Relaxed structures from a DFT study of these cases:
- an O vacancy with 2 N in place of 2 O beside it near the interface of amorphous Al2O3 on amorphous InGaZn4O7
- an O vacancy near the interface of amorphous Al2O3 on amorphous InGaZn4O7

They can include metastable forms and reference structures, such as a clean host or a free molecule. Learned potentials proposed many of the starting structures, and made any amorphous part.

A periodic cell (Al52Ga11In11N2O152Zn44), relaxed in r2SCAN:
272
Lattice="11 0 0 0 11 0 0 0 25.5228" pbc="T T T"
Al 3.63 1.347 0.032
Zn 3.587 4.372 0.07
Zn 0.555 1.323 0.198
O 5.528 3.873 0.174
O 8.576 7.763 0.179
Al 10.693 4.582 0.347
Zn 2.306 6.914 0.28
Zn 5.088 8.639 0.362
Ga 6.653 0.503 0.512
Zn 10.531 7.901 0.459
O 7.016 9.733 0.571
In 7.573 5.824 0.663
O 3.199 8.817 0.761
Zn 8.6 2.32 1.426
O 2.981 5.601 1.435
O 5.986 7.204 1.424
O 3.942 1.875 1.69
O 10.401 1.554 1.812
O 6.869 1.355 2.124
O 7.734 3.987 2.059
O 10.839 4.479 2.13
O 0.81 7.612 2.106
In 7.709 8.451 2.126
In 5.685 3.189 2.291
Zn 4.447 6.519 2.391
Zn 1.327 5.722 2.551
O 8.639 6.587 2.556
Zn 2.324 8.884 2.57
Zn 10.62 10.892 2.766
Ga 3.004 0.956 3.009
O 9.484 9.343 2.985
O 1.613 10.672 2.99
Zn 0.277 2.79 3.156
O 4.814 4.867 3.331
Zn 10.426 7.656 3.542
O 3.736 7.911 3.602
In 8.851 4.827 3.669
O 6.898 9.574 3.669
O 2.113 2.428 3.762
O 4.343 10.988 3.797
Zn 6.267 0.625 3.857
O 5.512 2.5 4.365
O 1.883 5.477 4.433
Zn 5.201 8.948 4.44
Ga 8.588 9.994 4.636
O 10.108 3.357 4.68
In 3.337 3.846 4.676
O 10.217 0.155 4.78
Zn 5.674 5.733 4.85
O 0.844 8.383 4.871
O 9.857 6.317 5.046
Zn 1.005 10.333 5.024
Zn 2.539 7.312 5.052
O 7.495 5.011 5.32
O 7.618 0.424 5.388
O 6.26 7.372 5.604
Zn 4.195 0.528 5.669
In 0.288 4.826 5.71
Zn 9.347 1.563 5.929
O 8.825 8.634 5.872
Ga 8.026 6.847 6.005
O 2.329 0.199 6.121
O 4.606 4.61 6.089
In 6.393 3.219 6.211
O 4.95 9.759 6.185
O 1.721 3.524 6.553
In 10.671 7.986 6.621
O 3.2 7.72 6.806
Zn 6.531 10.805 6.899
O 5.3 1.464 6.984
Zn 1.424 1.602 6.992
O 8.141 2.466 7.205
Zn 5.26 8.143 7.256
Zn 2.784 9.603 7.335
O 0.415 6.142 7.394
O 10.606 1.439 7.57
O 0.792 9.329 7.659
O 8.534 6.857 7.851
Zn 4.63 5.13 7.967
Zn 2.171 6.802 8.136
O 6.184 4.049 8.254
Ga 1.925 3.817 8.418
O 6.542 9.599 8.399
Zn 10.906 10.774 8.541
Zn 4.226 1.228 8.568
Zn 9.676 2.827 8.619
O 5.503 6.793 8.633
O 2.497 2.083 8.759
Zn 7.011 2.42 8.876
O 2.976 5.174 8.864
Zn 10.114 5.667 8.893
O 3.743 10.346 8.884
Zn 7.196 5.582 9.001
In 7.962 8.46 9.305
O 0.354 3.901 9.374
O 8.73 4.399 9.466
O 9.367 10.035 9.596
O 5.694 1.371 9.917
O 2.559 7.628 9.853
O 10.624 7.046 10.15
Zn 5.533 10.204 10.083
O 0.961 0.017 10.178
O 8.53 2.011 10.229
Zn 4.549 7.179 10.255
O 7.516 6.872 10.621
In 2.66 9.665 10.572
Ga 8.445 0.268 10.755
In 2.025 1.736 10.835
Ga 1.224 7.153 11.026
Zn 10.652 9.847 11.216
O 7.172 10.066 11.201
O 3.639 3.131 11.281
Ga 8.423 3.644 11.322
Zn 0.391 4.38 11.298
O 4.579 8.888 11.254
Ga 5.362 2.467 11.383
O 6.595 3.891 11.502
Zn 9.227 6.977 11.547
O 3.161 0.275 11.774
O 9.639 5.003 11.865
O 1.137 8.78 11.886
O 4.797 6.181 11.967
O 1.614 5.718 12.121
O 9.635 0.254 12.173
O 0.688 2.661 12.164
Zn 3.5 4.784 12.213
Zn 6.658 5.801 12.201
O 9.387 8.584 12.605
O 5.466 1.385 12.895
Ga 10.21 1.774 12.983
Zn 4.697 7.915 12.993
Zn 7.735 9.573 13.02
O 8.674 2.808 13.168
Al 3.981 0.386 13.27
Zn 0.055 8.752 13.585
Zn 9.739 5.551 13.715
O 7.847 6.032 13.76
O 2.92 7.518 13.88
Al 1.885 6.08 14.039
Zn 1.737 2.625 14.143
O 2.796 4.498 14.065
O 6.376 8.328 14.081
O 0.159 6.869 14.171
O 3.244 1.492 14.344
O 4.247 9.899 14.278
O 0.183 1.368 14.429
Zn 5 2.468 14.363
O 7.26 10.626 14.624
O 1.283 9.735 14.73
O 10.399 4.098 14.79
Al 2.845 8.919 14.927
Ga 8.686 3.381 15.038
Al 7.548 7.291 14.984
Al 5.811 9.798 15.239
Al 0.412 0.071 15.544
O 9.102 7.791 15.839
O 1.506 5.809 15.871
O 9.783 10.376 15.903
Al 8.206 0.139 15.974
O 8.4 1.821 15.976
N 4.93 3.332 15.976
Al 3.273 4.333 15.969
O 4.342 5.8 15.979
Al 0.008 6.918 15.985
O 1.837 3.243 16.099
Al 5.958 4.897 16.223
Al 0.35 4.333 16.304
O 6.731 6.503 16.294
O 5.373 0.22 16.531
N 7.737 4.156 16.576
O 3.167 8.383 16.56
O 6.346 8.939 16.711
O 10.261 5.687 16.945
O 0.391 8.325 17.01
Al 9.759 8.998 16.975
O 0.971 0.551 17.055
Al 4.876 1.845 17.093
O 10.736 3.101 17.371
Al 1.497 2.128 17.492
Al 3.562 6.466 17.453
Al 7.929 2.519 17.568
Al 8.683 5.37 17.606
O 7.748 10.982 17.732
Al 6.444 7.505 17.836
Al 1.959 8.679 17.826
O 3.306 1.618 17.868
O 3.129 4.716 17.86
Al 6.077 10.277 17.963
O 6.239 2.423 18.242
O 5.068 6.539 18.463
O 7.781 6.559 18.593
O 2.433 7.194 18.609
O 9.498 9.416 18.671
O 2.272 10.055 18.838
O 9.032 1.895 18.853
O 1.367 2.835 19.15
Al 10.397 3.117 19.112
O 9.141 4.479 19.136
O 5.984 8.852 19.093
Al 9.004 0.147 19.198
Al 3.307 0.455 19.197
O 5.095 0.2 19.291
Al 2.603 4.152 19.456
Al 5.789 3.112 19.788
O 1.179 5.268 20.041
O 4.022 3.118 20.122
O 6.488 4.702 20.103
Al 5.228 5.941 20.12
O 0.758 8.413 20.134
Al 10.03 8.486 20.061
Al 8.212 5.595 20.178
O 10.702 0.245 20.265
Al 2.036 6.943 20.32
Al 1.226 10.149 20.407
O 9.384 6.962 20.466
O 7.8 10.902 20.53
O 3.6 5.578 20.638
Al 5.041 8.659 20.579
O 2.482 0.427 20.793
Al 6.117 0.357 20.816
O 10.562 3.03 20.954
O 3.319 8.334 20.974
O 5.95 2.066 21.192
O 5.871 7.184 21.209
Al 0.644 4.34 21.416
O 9.501 9.178 21.619
O 5.323 10.012 21.645
Al 10.779 1.423 21.67
Al 4.266 2.64 21.873
O 8.389 5.548 22.043
O 2.248 3.751 22.074
O 1.845 6.62 22.129
Al 9.037 7.3 22.186
Al 8.429 10.508 22.21
O 0.963 10.068 22.359
O 9.262 1.143 22.528
Al 3.311 5.336 22.524
Al 2.374 0.32 22.577
Al 2.98 8.074 22.739
O 3.983 1.151 22.789
O 4.747 4.095 22.824
O 1.091 1.616 22.944
O 6.872 0.306 23.02
O 10.829 4.796 22.955
O 7.649 7.926 23.025
Al 5.986 7.228 23.103
O 4.218 6.838 23.169
Al 8.991 4.568 23.339
O 10.449 7.495 23.262
O 7.576 3.379 23.404
Al 10.636 9.308 23.381
Al 5.096 10.577 23.381
O 3.274 9.847 23.482
Al 7.92 1.658 23.559
Al 0.819 6.352 23.643
Al 1.659 3.267 23.787
O 8.992 9.95 23.881
Al 6.064 4.215 24.015
O 2.303 5.107 24.108
O 5.764 8.875 24.086
O 6.532 5.885 24.231
O 1.931 7.876 24.199
Al 7.727 8.899 24.554
O 3.041 2.74 24.754
Al 2.126 9.57 25.001
O 5.058 0.407 25.089
O 0.411 3.159 25.116
O 9.089 4.737 25.12
O 0.306 9.541 25.096
O 8.03 1.478 25.285
O 0.357 6.149 25.42
O 2.185 0.319 25.509

A periodic cell (Al52Ga11In11N2O152Zn44, charge +3, net moment 1 μB), relaxed in r2SCAN:
272
Lattice="11 0 0 0 11 0 0 0 25.5228" pbc="T T T"
O 2.278 0.353 0.073
Al 3.721 1.373 0.102
Zn 3.67 4.431 0.079
O 5.636 3.967 0.191
O 8.631 7.751 0.189
Zn 0.642 1.348 0.256
Al 10.783 4.591 0.366
Zn 2.316 7.014 0.425
Zn 10.588 7.932 0.432
Zn 5.166 8.66 0.386
Ga 6.727 0.511 0.538
O 7.066 9.735 0.6
In 7.614 5.805 0.682
O 3.289 8.868 0.815
Zn 8.688 2.336 1.446
O 6.074 7.2 1.433
O 3.051 5.615 1.468
O 4.023 1.909 1.757
O 10.48 1.568 1.855
O 7.812 3.995 2.108
O 0.928 7.628 2.087
In 7.792 8.446 2.144
O 6.937 1.375 2.151
O 10.919 4.482 2.157
In 5.77 3.202 2.299
Zn 4.528 6.533 2.393
Zn 1.401 5.718 2.596
O 8.777 6.615 2.612
Zn 2.41 8.91 2.653
Zn 10.731 10.908 2.827
O 9.565 9.365 2.999
Ga 3.081 0.955 3.068
O 1.699 10.684 3.077
Zn 0.365 2.803 3.188
O 4.939 4.883 3.34
Zn 10.508 7.661 3.501
O 3.821 7.888 3.648
In 8.959 4.835 3.695
O 6.972 9.549 3.69
Zn 6.356 0.583 3.841
O 2.183 2.422 3.847
O 4.441 10.966 3.816
O 5.47 2.483 4.434
O 1.963 5.447 4.476
Zn 5.256 8.976 4.456
In 3.472 3.858 4.613
Ga 8.673 9.979 4.649
O 10.212 3.372 4.733
O 10.296 0.155 4.828
O 0.96 8.358 4.823
Zn 5.747 5.784 4.868
O 9.96 6.319 5.121
Zn 2.636 7.273 5.095
Zn 1.074 10.316 5.181
O 7.564 5.03 5.33
O 7.659 0.387 5.397
O 6.357 7.405 5.622
Zn 4.347 0.603 5.668
In 0.381 4.843 5.784
Zn 9.394 1.568 5.891
O 8.926 8.638 5.902
Ga 8.126 6.871 6.001
O 4.632 4.667 6.103
O 2.482 0.312 6.157
In 6.436 3.267 6.186
O 4.944 9.75 6.24
In 10.801 7.96 6.57
O 1.772 3.594 6.75
Zn 1.437 1.686 6.85
O 3.246 7.663 6.883
Zn 6.614 10.699 6.902
O 5.424 1.421 7.122
O 8.165 2.455 7.136
Zn 5.339 8.098 7.246
Zn 2.917 9.61 7.297
O 0.853 9.507 7.399
O 0.514 6.176 7.518
O 10.69 1.486 7.578
O 8.606 6.837 7.862
Zn 4.581 5.049 7.995
O 6.153 3.961 8.264
Zn 2.295 6.81 8.288
O 6.687 9.484 8.409
Zn 9.641 2.84 8.493
Zn 10.997 10.794 8.514
Zn 4.132 1.167 8.554
Ga 1.861 3.815 8.595
O 5.51 6.696 8.565
Zn 6.847 2.187 8.686
Zn 7.198 5.577 8.798
O 3.78 10.281 8.944
Zn 10.155 5.719 8.957
O 2.582 2.181 9.062
O 3.035 5.1 9.183
O 8.707 4.421 9.286
In 8.21 8.403 9.347
O 0.296 3.975 9.518
O 9.512 10.046 9.645
O 2.177 7.702 9.948
O 5.602 1.276 9.963
O 8.457 1.928 10.049
Zn 5.592 10.159 9.985
O 1.081 10.958 10.161
O 10.233 7.009 10.447
Zn 5.343 7.283 10.36
O 7.367 6.902 10.62
In 2.728 9.584 10.649
Ga 8.476 0.234 10.714
Ga 8.265 3.602 10.911
In 1.961 1.684 10.997
Ga 0.917 7.197 11.149
O 7.222 9.995 11.138
Zn 3.323 5.011 11.184
O 4.652 8.855 11.264
Zn 10.808 10.1 11.333
Ga 5.332 2.306 11.441
O 6.505 3.75 11.428
Zn 0.215 4.301 11.502
O 3.677 3.126 11.847
O 9.364 4.676 11.927
O 4.735 6.117 11.884
Zn 8.887 6.694 11.903
O 3.033 0.212 11.988
O 1.58 5.658 12.055
O 0.884 8.761 12.12
O 0.513 2.514 12.23
O 9.51 0.183 12.257
Zn 6.373 5.423 12.418
O 5.461 1.209 12.961
Zn 4.691 7.829 12.976
Zn 7.569 9.541 12.952
Ga 9.958 1.738 13.235
O 8.198 2.428 13.211
O 8.908 8.144 13.341
Al 3.947 0.332 13.427
O 7.662 5.788 13.748
Zn 8.809 4.302 13.815
O 2.979 7.407 13.817
Zn 10.831 8.473 13.764
Zn 4.125 3.248 13.893
Al 1.899 6.003 13.94
Zn 1.369 2.558 14.202
O 6.326 8.22 14.16
Ga 6.836 1.708 14.341
O 2.499 4.278 14.291
O 0.247 6.629 14.251
O 4.177 9.788 14.301
O 0.169 1.005 14.362
O 10.406 3.559 14.436
O 7.038 10.682 14.542
O 3.183 1.345 14.689
Al 7.88 7.301 14.723
Al 2.805 8.74 14.941
O 1.208 9.496 14.93
N 5.422 2.699 15.294
Al 5.743 9.581 15.251
Al 0.265 10.843 15.618
O 8.024 1.546 15.836
O 1.923 6.116 15.981
Al 0.194 6.747 16.042
O 9.266 7.501 15.959
O 9.623 10.145 15.97
Al 4.271 1.381 16.142
Al 10.564 3.794 16.133
O 4.359 5.137 16.119
Al 8.002 10.804 16.1
Al 2.601 4.501 16.18
O 6.798 6.579 16.166
O 1.278 3.206 16.296
Al 5.75 4.092 16.464
N 7.234 5.301 16.469
O 5.172 10.898 16.514
O 3.349 8.293 16.567
O 6.864 9.107 16.691
O 10.47 5.402 16.868
O 9.097 3.476 17.021
O 0.604 0.592 17.113
Al 9.789 8.769 17.071
O 0.454 8.183 17.157
Al 3.603 6.388 17.406
Al 8.027 2.141 17.526
O 3.252 1.545 17.638
Al 1.502 1.956 17.559
Al 8.842 5.223 17.643
Al 6.579 7.531 17.839
O 7.663 0.24 17.887
O 6.408 3.027 17.931
O 2.948 4.662 17.943
Al 2.077 8.613 17.851
Al 6.069 10.368 18.024
O 5.169 6.491 18.348
O 7.92 6.566 18.541
O 2.594 7.174 18.665
O 9.484 9.42 18.701
O 2.378 10.097 18.742
O 9.176 1.852 18.922
O 1.055 2.906 18.961
O 5.886 8.867 18.972
Al 3.44 0.492 19.149
Al 9.145 0.129 19.329
O 5.206 0.343 19.297
O 9.261 4.559 19.312
Al 10.301 3.128 19.42
Al 5.83 3.222 19.616
Al 2.553 4.201 19.57
O 4.019 3.089 20.022
O 6.519 4.786 20.113
O 1.168 5.29 20.121
Al 5.257 6.004 20.071
O 0.842 8.444 20.093
Al 10.109 8.539 20.108
Al 8.233 5.681 20.231
O 10.805 0.249 20.29
Al 2.093 6.969 20.354
Al 1.34 10.164 20.389
O 9.389 7.054 20.499
O 3.641 5.586 20.616
Al 5.061 8.714 20.567
O 7.885 10.885 20.582
O 2.565 0.481 20.718
Al 6.233 0.44 20.913
O 6.079 2.188 21.028
O 3.349 8.399 20.994
O 10.656 3.011 21.15
O 5.925 7.252 21.139
Al 0.663 4.418 21.544
O 5.394 10.048 21.622
O 9.641 9.241 21.676
Al 10.913 1.356 21.788
Al 4.427 2.676 21.794
O 2.291 3.793 22.049
O 8.455 5.602 22.082
O 1.916 6.658 22.158
Al 9.127 7.334 22.239
O 1.059 10.137 22.33
Al 8.491 10.5 22.269
Al 2.514 0.35 22.539
Al 3.386 5.358 22.532
O 9.364 1.117 22.585
O 4.136 1.177 22.68
O 4.828 4.119 22.783
Al 3.056 8.104 22.775
O 6.92 0.398 22.952
O 1.257 1.617 22.989
O 10.858 4.894 23.034
O 7.711 8.006 22.991
O 4.308 6.863 23.126
Al 6.065 7.266 23.076
O 10.541 7.549 23.307
O 7.649 3.403 23.411
Al 9.034 4.621 23.393
Al 10.717 9.365 23.39
Al 5.172 10.607 23.388
O 3.352 9.907 23.495
Al 8.015 1.69 23.585
Al 0.915 6.395 23.703
Al 1.807 3.261 23.819
O 9.039 9.968 23.934
Al 6.132 4.254 24.002
O 2.394 5.105 24.106
O 5.83 8.911 24.089
O 6.628 5.922 24.191
O 2.045 7.901 24.253
Al 7.783 8.9 24.585
O 3.207 2.756 24.758
Al 2.218 9.619 25.046
O 5.141 0.453 25.088
O 0.534 3.177 25.13
O 0.396 9.589 25.09
O 9.155 4.729 25.176
O 8.094 1.49 25.307
O 0.434 6.169 25.454

A periodic cell (Al52Ga11In11N2O152Zn44, charge +3, net moment 1 μB), relaxed in r2SCAN:
272
Lattice="11 0 0 0 11 0 0 0 25.5228" pbc="T T T"
Al 3.741 1.351 0.064
Zn 3.697 4.413 0.052
Zn 0.679 1.349 0.239
O 5.668 3.953 0.166
O 8.65 7.695 0.177
Al 10.806 4.569 0.367
Zn 2.331 6.979 0.421
Zn 10.607 7.864 0.429
Zn 5.19 8.622 0.395
Ga 6.762 0.476 0.554
O 7.116 9.705 0.609
In 7.637 5.769 0.657
O 3.308 8.827 0.819
Zn 8.708 2.32 1.442
O 6.096 7.162 1.433
O 3.067 5.578 1.458
O 4.022 1.884 1.729
O 10.499 1.546 1.833
O 7.823 3.982 2.085
O 0.935 7.587 2.084
In 7.804 8.411 2.149
O 6.958 1.358 2.16
O 10.923 4.462 2.152
In 5.777 3.177 2.277
Zn 4.534 6.512 2.383
Zn 1.411 5.685 2.586
O 8.802 6.592 2.603
Zn 2.403 8.886 2.647
Zn 10.722 10.884 2.808
Ga 3.082 0.936 3.046
O 9.566 9.341 3.006
O 1.696 10.667 3.044
Zn 0.352 2.783 3.186
O 4.946 4.857 3.319
Zn 10.508 7.634 3.492
O 3.82 7.864 3.641
In 8.939 4.82 3.699
O 6.972 9.535 3.68
Zn 6.355 0.57 3.848
O 2.179 2.404 3.819
O 4.437 10.95 3.806
O 5.465 2.464 4.418
Zn 5.252 8.966 4.443
O 1.948 5.433 4.472
In 3.461 3.842 4.571
O 10.193 3.362 4.721
Ga 8.661 9.965 4.65
O 10.274 0.156 4.812
O 0.947 8.355 4.811
Zn 5.73 5.768 4.855
O 9.934 6.314 5.126
Zn 2.622 7.26 5.08
Zn 1.049 10.318 5.167
O 7.542 5.018 5.328
O 7.642 0.362 5.417
O 6.332 7.394 5.603
Zn 4.336 0.593 5.658
In 0.351 4.845 5.775
Zn 9.363 1.555 5.902
O 8.897 8.627 5.915
Ga 8.094 6.861 6.017
O 2.46 0.327 6.127
O 4.594 4.655 6.074
In 6.406 3.252 6.18
O 4.934 9.74 6.23
In 10.782 7.973 6.554
O 1.713 3.588 6.745
Zn 1.393 1.675 6.841
O 3.192 7.676 6.873
Zn 6.595 10.676 6.928
O 5.402 1.409 7.117
O 8.132 2.458 7.141
Zn 5.308 8.089 7.221
Zn 2.879 9.623 7.265
O 0.807 9.549 7.367
O 0.44 6.186 7.529
O 10.651 1.493 7.585
O 8.513 6.81 7.884
Zn 4.503 5.029 7.962
O 6.079 3.949 8.241
Zn 2.224 6.843 8.276
O 6.663 9.455 8.443
Zn 4.09 1.194 8.535
Zn 9.588 2.842 8.511
O 5.431 6.676 8.521
Zn 10.941 10.794 8.527
Ga 1.78 3.823 8.582
Zn 6.806 2.201 8.702
Zn 7.118 5.548 8.81
Zn 10.039 5.706 8.926
O 3.728 10.309 8.897
O 2.547 2.215 9.065
O 2.94 5.142 9.137
O 8.627 4.397 9.334
In 8.182 8.371 9.433
O 0.228 3.991 9.524
O 9.489 10.05 9.664
O 1.969 7.829 9.881
O 5.556 1.251 9.962
Zn 5.573 10.181 9.99
O 8.414 1.911 10.052
O 1.015 0.036 10.185
Zn 5.182 7.346 10.257
O 9.99 7.033 10.436
O 7.21 6.848 10.649
In 2.667 9.663 10.594
Ga 8.445 0.226 10.711
In 1.933 1.757 11.02
Ga 8.215 3.553 10.982
Zn 3.166 5.028 11.125
Ga 0.697 7.306 11.052
O 4.562 8.903 11.2
O 7.234 9.931 11.153
O 6.412 3.733 11.302
Ga 5.255 2.303 11.425
Zn 10.787 10.258 11.43
Zn 0.085 4.331 11.507
O 3.616 3.184 11.789
O 4.511 6.203 11.781
O 2.998 0.246 11.971
O 9.271 4.608 12.024
Zn 6.208 5.48 12.045
O 1.398 5.781 11.973
Zn 8.742 6.53 11.963
O 0.642 8.755 12.148
O 9.402 0.227 12.341
O 0.47 2.576 12.271
Zn 4.549 7.878 12.902
O 5.424 1.232 12.953
Zn 7.776 9.696 12.969
O 8.033 2.388 13.127
Ga 9.853 1.922 13.32
Al 3.855 0.493 13.452
O 7.398 5.825 13.496
O 8.756 8.125 13.627
Al 1.793 6.139 13.754
O 2.864 7.535 13.803
Zn 4.07 3.358 13.908
Zn 10.742 8.487 13.86
Zn 1.419 2.534 14.121
Zn 8.198 4.16 14.183
O 2.426 4.51 14.211
O 5.981 8.262 14.197
Ga 6.827 1.57 14.295
O 0.045 1.135 14.429
O 3.139 1.729 14.443
O 4.078 10.024 14.403
O 10.011 3.555 14.479
O 0.266 6.725 14.463
Al 7.401 7.263 14.499
O 7.056 10.638 14.534
O 1.184 9.613 14.775
Al 2.768 8.877 14.926
N 5.648 2.859 15.278
Al 5.633 9.695 15.294
N 6.548 3.895 15.528
Al 0.308 10.906 15.573
O 4.258 5.547 15.784
O 7.981 1.483 15.899
O 9.706 10.102 16.011
Al 10.601 3.616 16.098
Al 2.627 4.586 16.064
O 7.067 6.621 16.135
Al 8.031 10.71 16.137
O 1.381 3.218 16.163
O 1.938 6.184 16.326
Al 0.29 6.772 16.257
Al 5.844 5.385 16.405
O 3.506 8.439 16.506
O 5.416 0.106 16.609
O 10.461 5.226 16.739
O 6.888 9.162 16.661
Al 5.053 1.837 16.872
O 9.625 7.414 16.935
O 0.906 0.517 17.042
O 0.815 8.433 17.134
Al 3.523 6.502 17.249
Al 10.181 9.005 17.31
Al 1.715 1.966 17.437
O 9.774 2.779 17.353
Al 8.158 1.982 17.645
O 3.475 1.654 17.731
Al 6.711 7.61 17.726
O 3.238 4.589 17.796
Al 9.264 5.915 17.845
Al 2.369 8.807 17.885
O 7.856 0.119 17.968
O 6.349 2.533 18.017
O 5.33 6.312 18.014
Al 6.177 10.369 18.109
O 7.816 6.572 18.651
O 2.868 7.314 18.675
O 1.221 2.904 18.855
O 5.868 8.795 18.911
O 9.682 9.527 18.875
O 2.563 10.221 18.866
Al 10.305 3.097 19.159
O 9.401 4.699 19.173
Al 3.55 0.677 19.31
O 8.911 1.905 19.345
O 5.311 0.306 19.404
Al 2.654 4.131 19.4
Al 9.17 0.159 19.515
Al 5.902 3.035 19.68
Al 5.373 5.923 19.892
O 4.056 2.924 20.018
O 6.586 4.646 19.999
O 1.33 5.306 19.986
O 0.974 8.457 20.111
Al 8.259 5.612 20.227
Al 10.251 8.539 20.205
Al 2.242 6.97 20.314
O 10.889 0.291 20.357
Al 1.447 10.202 20.447
O 3.777 5.521 20.5
O 9.468 7.046 20.468
Al 5.121 8.662 20.562
O 7.897 10.726 20.681
O 2.62 0.539 20.842
Al 6.293 0.379 21.048
O 10.736 3.065 20.962
O 5.997 7.158 21.028
O 3.425 8.364 21.01
O 6.085 2.123 21.171
Al 0.773 4.419 21.408
Al 10.912 1.479 21.743
O 9.755 9.221 21.747
O 5.433 9.962 21.677
Al 4.386 2.631 21.852
O 2.385 3.757 22.006
O 8.513 5.561 22.046
O 1.995 6.586 22.102
Al 9.179 7.294 22.223
Al 8.558 10.447 22.341
O 1.168 10.057 22.394
Al 3.463 5.326 22.473
Al 2.516 0.343 22.639
O 9.387 1.123 22.578
O 4.154 1.14 22.792
O 4.872 4.094 22.774
Al 3.113 8.078 22.77
O 7.757 8 22.941
O 6.956 0.34 23.003
O 1.233 1.639 22.985
O 10.951 4.813 22.953
Al 6.123 7.228 23.043
O 4.376 6.833 23.073
O 10.594 7.47 23.291
O 7.701 3.388 23.392
Al 9.117 4.572 23.355
Al 10.788 9.301 23.409
Al 5.193 10.538 23.438
O 3.421 9.839 23.535
Al 8.034 1.675 23.585
Al 0.988 6.333 23.669
Al 1.809 3.278 23.79
Al 6.18 4.232 23.978
O 9.101 9.923 23.982
O 2.446 5.086 24.064
O 5.894 8.843 24.116
O 6.684 5.898 24.157
O 2.095 7.836 24.225
Al 7.815 8.858 24.591
O 3.205 2.745 24.745
Al 2.255 9.562 25.037
O 5.166 0.389 25.132
O 0.561 3.172 25.128
O 9.201 4.716 25.136
O 0.442 9.497 25.114
O 8.103 1.48 25.308
O 0.482 6.123 25.427
O 2.293 0.327 25.505
